Relaxed surfaces of Ag2MgGeO4 (I-4)

Miller indices refer to the conventional cell with roughly a = 5.1 Å, c = 8.8 Å. A slab's termination, or an adsorbate's site, needn't be the most stable one. Unless it was free, the lattice is the bulk crystal's, which may come from another functional.

A (100) slab with H added as an adsorbate (Ag6Ge3HMg3O12), relaxed in r2SCAN with the first 14 atoms held:
25
Lattice="5.0554 0 0 0 8.5951 0 0 0 21.8155" pbc="T T F"
O 1.127 1.257 6.22
O 4.495 3.768 6.262
Ge 0.046 2.309 7.039
Mg 2.34 0.27 7.248
Ag 0.395 5.698 7.17
Ag 2.585 3.925 7.271
O 3.897 1.222 7.825
O 0.902 3.073 8.433
O 1.72 7.41 8.376
O 3.743 5.483 8.867
Ag 0 0.179 9.658
Ag 2.528 2.019 9.658
Mg 0 4.281 9.658
Ge 2.528 6.455 9.658
O 1.345 5.434 10.483
O 3.149 7.527 10.916
O 4.425 3.155 11.148
Ag 0.103 6.81 11.75
Ag 2.338 3.878 11.813
O 0.592 0.585 11.98
Mg 2.471 0.304 12.056
Ge 4.822 2.07 12.485
O 3.319 1.576 13.189
O 0.888 2.995 13.535
H 1.655 2.442 13.785
